Relaxed structures: I4/mmm Gd2BiO2(001) on F-43m CdTe(110)

6 cells of Gd2BiO2(001) on 3 of CdTe(110), with [010] along [1-1-2]; the film is strained by +3.0% and −2.9% in the plane and +0.1% along its normal. The learned potential PET-MAD placed the film on the substrate, for up to three pairs of terminations. DFT then relaxed up to 6 Å on each side of the interface, with the rest of the substrate held and the rest of the film rigid, and the same atoms of each slab alone.

The interface (12 Bi, 30 Cd, 24 Gd, 24 O and 30 Te atoms), relaxed in r2SCAN+rVV10:
120
Lattice="4.6152 6.5269 0 -9.2304 6.5269 0 0 0 48" pbc="T T F"
Te -4.618 5.041 6.669
Te -0.002 5.041 6.669
Te -4.618 11.568 6.669
Cd -2.311 3.733 7.476
Cd 2.304 3.733 7.476
Cd -2.311 10.26 7.476
Cd -4.616 6.459 9.089
Cd -0.001 6.459 9.089
Cd -4.616 12.986 9.089
Te -6.926 8.105 9.218
Te -2.31 8.105 9.218
Te 2.305 8.106 9.218
Cd -2.308 3.264 11.48
Cd 2.308 3.264 11.48
Te -4.615 4.895 11.48
Te 0 4.895 11.48
Cd -2.308 9.79 11.48
Te -4.615 11.422 11.48
Cd 0 0 13.787
Te -2.308 1.632 13.787
Cd -4.615 6.527 13.787
Cd 0 6.527 13.787
Te -6.923 8.159 13.787
Te -2.308 8.159 13.787
Cd -2.308 3.264 16.095
Cd 2.308 3.264 16.095
Te -4.615 4.895 16.095
Te 0 4.895 16.095
Cd -2.308 9.79 16.095
Te -4.615 11.422 16.095
Cd 0 0 18.403
Te -2.308 1.632 18.403
Cd -4.615 6.527 18.403
Cd 0 6.527 18.403
Te -6.923 8.159 18.403
Te -2.308 8.159 18.403
Cd -2.308 3.264 20.71
Cd 2.308 3.263 20.71
Te -4.615 4.895 20.71
Te 0 4.895 20.71
Cd -2.308 9.79 20.71
Te -4.615 11.422 20.71
Cd 0 0 23.018
Te -2.308 1.632 23.018
Cd -4.615 6.527 23.018
Cd 0 6.527 23.018
Te -6.923 8.159 23.018
Te -2.308 8.159 23.018
Te -4.719 4.685 25.172
Te -0.042 4.846 25.233
Cd 2.405 3.425 25.261
Te -4.479 11.552 25.323
Cd -2.343 3.196 25.363
Cd -2.456 9.543 25.439
Cd -8.647 6.479 27.845
Cd -5.568 4.808 27.869
Te -2.826 7.997 27.878
Cd -0.185 5.701 27.951
Te -2.448 2.245 28.086
Te -6.554 9.753 28.152
Gd 0.186 2.831 30.098
Gd -2.845 5.017 30.074
Gd 2.472 6.07 30.088
Gd -5.983 7.21 30.088
Gd -0.549 8.267 30.084
Gd -3.648 10.413 30.058
O -4.019 3.396 31.144
O -7.12 5.547 31.147
O -0.968 1.183 31.165
O 1.339 4.458 31.206
O -4.404 6.111 31.221
O -1.725 6.65 31.165
O -4.794 8.812 31.163
O -5.195 11.515 31.237
O -1.351 3.931 31.28
O 0.973 7.18 31.291
O -7.509 8.26 31.296
O -2.1 9.368 31.258
Gd -2.495 2.29 32.349
Gd -5.565 4.481 32.318
Gd -8.664 6.615 32.338
Gd -3.258 7.732 32.344
Gd -0.194 5.558 32.362
Gd -6.339 9.899 32.353
Bi 0.196 2.833 34.606
Bi -2.881 5.009 34.606
Bi 2.503 6.096 34.606
Bi -5.958 7.184 34.606
Bi -0.574 8.272 34.606
Bi -3.65 10.448 34.606
Gd -2.501 2.293 36.797
Gd -5.578 4.469 36.797
Gd -0.193 5.557 36.797
Gd -8.654 6.644 36.797
Gd -3.27 7.732 36.797
Gd -6.347 9.908 36.797
O -1.345 3.925 37.83
O -4.421 6.101 37.83
O 0.963 7.189 37.83
O -7.498 8.277 37.83
O -2.114 9.365 37.83
O -5.191 11.54 37.83
O -0.961 1.206 37.936
O -4.038 3.381 37.936
O 1.347 4.469 37.936
O -7.114 5.557 37.936
O -1.73 6.645 37.936
O -4.807 8.82 37.936
Gd 0.193 2.838 38.982
Gd -2.884 5.013 38.982
Gd 2.5 6.101 38.982
Gd -5.961 7.189 38.982
Gd -0.577 8.277 38.982
Gd -3.653 10.453 38.982
Bi -2.505 2.302 41.448
Bi -5.582 4.477 41.448
Bi -0.197 5.565 41.448
Bi -8.659 6.653 41.448
Bi -3.274 7.741 41.448
Bi -6.351 9.916 41.448

The strained slab of I4/mmm Gd2BiO2(001) alone (12 Bi, 24 Gd and 24 O atoms), relaxed in r2SCAN+rVV10:
60
Lattice="4.6152 6.5269 0 -9.2304 6.5269 0 0 0 25.6" pbc="T T F"
Gd 0.181 2.826 7.203
Gd -2.895 5.001 7.203
Gd 2.489 6.089 7.203
Gd -5.972 7.177 7.203
Gd -0.588 8.264 7.203
Gd -3.665 10.44 7.203
O -0.973 1.194 8.132
O -4.05 3.369 8.132
O 1.335 4.457 8.132
O -7.126 5.545 8.132
O -1.742 6.633 8.132
O -4.819 8.809 8.132
O -1.357 3.913 8.268
O -4.434 6.089 8.268
O 0.95 7.177 8.268
O -7.511 8.264 8.268
O -2.126 9.352 8.268
O -5.203 11.528 8.268
Gd -2.511 2.281 9.464
Gd -5.588 4.457 9.464
Gd -0.204 5.545 9.464
Gd -8.665 6.633 9.464
Gd -3.28 7.72 9.464
Gd -6.357 9.896 9.464
Bi 0.18 2.825 11.489
Bi -2.897 5.001 11.489
Bi 2.488 6.089 11.489
Bi -5.973 7.177 11.489
Bi -0.589 8.264 11.489
Bi -3.666 10.44 11.489
Gd -2.516 2.285 13.68
Gd -5.593 4.461 13.68
Gd -0.209 5.549 13.68
Gd -8.67 6.637 13.68
Gd -3.285 7.725 13.68
Gd -6.362 9.9 13.68
O -1.36 3.918 14.713
O -4.437 6.094 14.713
O 0.948 7.181 14.713
O -7.514 8.269 14.713
O -2.129 9.357 14.713
O -5.206 11.533 14.713
O -0.976 1.198 14.819
O -4.053 3.374 14.819
O 1.331 4.462 14.819
O -7.13 5.549 14.819
O -1.746 6.637 14.819
O -4.822 8.813 14.819
Gd 0.177 2.83 15.865
Gd -2.9 5.006 15.865
Gd 2.485 6.094 15.865
Gd -5.976 7.182 15.865
Gd -0.592 8.269 15.865
Gd -3.669 10.445 15.865
Bi -2.52 2.294 18.331
Bi -5.597 4.47 18.331
Bi -0.213 5.558 18.331
Bi -8.674 6.645 18.331
Bi -3.289 7.733 18.331
Bi -6.366 9.909 18.331

The interface (12 Bi, 30 Cd, 24 Gd, 24 O and 30 Te atoms), relaxed in r2SCAN+rVV10:
120
Lattice="4.6152 6.5269 0 -9.2304 6.5269 0 0 0 48" pbc="T T F"
Te -4.618 5.041 6.809
Te -0.002 5.041 6.809
Te -4.618 11.568 6.809
Cd -2.311 3.733 7.615
Cd 2.304 3.733 7.615
Cd -2.311 10.26 7.615
Cd -4.616 6.459 9.229
Cd -0.001 6.459 9.229
Cd -4.616 12.986 9.229
Te -6.926 8.105 9.357
Te -2.31 8.105 9.357
Te 2.305 8.106 9.357
Cd -2.308 3.264 11.62
Cd 2.308 3.264 11.62
Te -4.615 4.895 11.62
Te 0 4.895 11.62
Cd -2.308 9.79 11.62
Te -4.615 11.422 11.62
Cd 0 0 13.927
Te -2.308 1.632 13.927
Cd -4.615 6.527 13.927
Cd 0 6.527 13.927
Te -6.923 8.159 13.927
Te -2.308 8.159 13.927
Cd -2.308 3.264 16.235
Cd 2.308 3.264 16.235
Te -4.615 4.895 16.235
Te 0 4.895 16.235
Cd -2.308 9.79 16.235
Te -4.615 11.422 16.235
Cd 0 0 18.542
Te -2.308 1.632 18.542
Cd -4.615 6.527 18.542
Cd 0 6.527 18.542
Te -6.923 8.159 18.542
Te -2.308 8.159 18.542
Cd -2.308 3.264 20.85
Cd 2.308 3.263 20.85
Te -4.615 4.895 20.85
Te 0 4.895 20.85
Cd -2.308 9.79 20.85
Te -4.615 11.422 20.85
Cd 0 0 23.158
Te -2.308 1.632 23.158
Cd -4.615 6.527 23.158
Cd 0 6.527 23.158
Te -6.923 8.159 23.158
Te -2.308 8.159 23.158
Cd -2.268 3.405 25.362
Te -4.697 4.783 25.367
Te 0.099 4.884 25.428
Cd -6.776 9.788 25.427
Cd -2.418 9.737 25.53
Te -4.574 11.535 25.526
Te -2.336 1.657 27.596
Te -2.471 7.797 27.686
Te -6.784 8.326 27.744
Cd -4.939 6.23 27.757
Cd 0.012 6.381 27.797
Cd -9.091 6.685 27.796
Bi -6.06 10.661 30.04
Bi -2.57 2.819 30.231
Bi -5.055 4.579 30.202
Bi 0.327 5.58 30.468
Bi -2.976 8.127 30.507
Bi -8.614 6.598 30.577
Gd -5.718 7.383 32.53
Gd 0.486 3.037 32.593
Gd -2.573 5.281 32.563
Gd -0.303 8.456 32.581
Gd -3.409 10.701 32.605
Gd 2.774 6.293 32.698
O -3.735 3.602 33.585
O -4.536 9.009 33.602
O -0.695 1.439 33.708
O -1.068 4.14 33.739
O 1.619 4.649 33.736
O -6.82 5.769 33.672
O -4.147 6.33 33.715
O -1.461 6.863 33.685
O -1.831 9.571 33.745
O 1.215 7.416 33.82
O -7.21 8.467 33.752
O -4.909 11.737 33.875
Gd -5.275 4.673 34.809
Gd -3.007 7.958 34.84
Gd -2.233 2.535 34.859
Gd 0.073 5.758 34.876
Gd -8.363 6.864 34.873
Gd -6.06 10.077 34.869
Bi 0.471 3.047 37.033
Bi -2.605 5.223 37.033
Bi 2.779 6.311 37.033
Bi -5.682 7.399 37.033
Bi -0.298 8.486 37.033
Bi -3.375 10.662 37.033
Gd -2.219 2.507 39.073
Gd -5.295 4.683 39.073
Gd 0.089 5.771 39.073
Gd -8.372 6.859 39.073
Gd -2.988 7.946 39.073
Gd -6.065 10.122 39.073
O -1.062 4.14 40.237
O -4.139 6.316 40.237
O 1.245 7.404 40.237
O -7.216 8.492 40.237
O -1.831 9.58 40.237
O -4.908 11.755 40.237
O -0.678 1.419 40.361
O -3.755 3.595 40.361
O 1.629 4.683 40.361
O -6.832 5.771 40.361
O -1.447 6.858 40.361
O -4.524 9.034 40.361
Gd 0.476 3.052 41.249
Gd -2.601 5.228 41.249
Gd 2.784 6.316 41.249
Gd -5.678 7.404 41.249
Gd -0.293 8.491 41.249
Gd -3.37 10.667 41.249

The strained slab of I4/mmm Gd2BiO2(001) alone (12 Bi, 24 Gd and 24 O atoms), relaxed in r2SCAN+rVV10:
60
Lattice="4.6152 6.5269 0 -9.2304 6.5269 0 0 0 25.6" pbc="T T F"
Bi -1.181 10.514 6.949
Bi -2.928 2.237 7.17
Bi -8.412 6.173 7.208
Bi -2.927 8.052 7.193
Bi -0.014 6.188 7.319
Bi -5.661 10.238 7.325
Gd 0.504 3.095 9.677
Gd -2.564 5.256 9.737
Gd 2.782 6.313 9.68
Gd -5.686 7.458 9.738
Gd -0.306 8.484 9.835
Gd -3.393 10.668 9.838
O -0.665 1.453 10.736
O -3.742 3.636 10.816
O 1.62 4.683 10.797
O -6.816 5.809 10.825
O -4.142 6.33 10.848
O -1.044 4.145 10.864
O -1.472 6.845 10.881
O -7.232 8.522 10.874
O -4.548 9.02 10.88
O 1.265 7.396 10.963
O -1.839 9.588 11.007
O -4.938 11.783 10.975
Gd -2.193 2.513 11.967
Gd -5.283 4.716 12.013
Gd 0.108 5.764 12.005
Gd -8.389 6.895 11.977
Gd -6.089 10.147 12.016
Gd -3.005 7.94 12.05
Bi 0.472 3.065 14.185
Bi -2.605 5.24 14.185
Bi 2.78 6.328 14.185
Bi -5.682 7.416 14.185
Bi -0.297 8.504 14.185
Bi -3.374 10.679 14.185
Gd -2.218 2.525 16.224
Gd -5.295 4.7 16.224
Gd 0.09 5.788 16.224
Gd -8.372 6.876 16.224
Gd -2.987 7.964 16.224
Gd -6.064 10.139 16.224
O -1.062 4.158 17.389
O -4.138 6.333 17.389
O 1.246 7.421 17.389
O -7.215 8.509 17.389
O -1.831 9.597 17.389
O -4.908 11.773 17.389
O -0.678 1.437 17.512
O -3.754 3.612 17.512
O 1.63 4.7 17.512
O -6.831 5.788 17.512
O -1.447 6.876 17.512
O -4.524 9.052 17.512
Gd 0.477 3.07 18.401
Gd -2.6 5.245 18.401
Gd 2.784 6.333 18.401
Gd -5.677 7.421 18.401
Gd -0.293 8.509 18.401
Gd -3.369 10.685 18.401
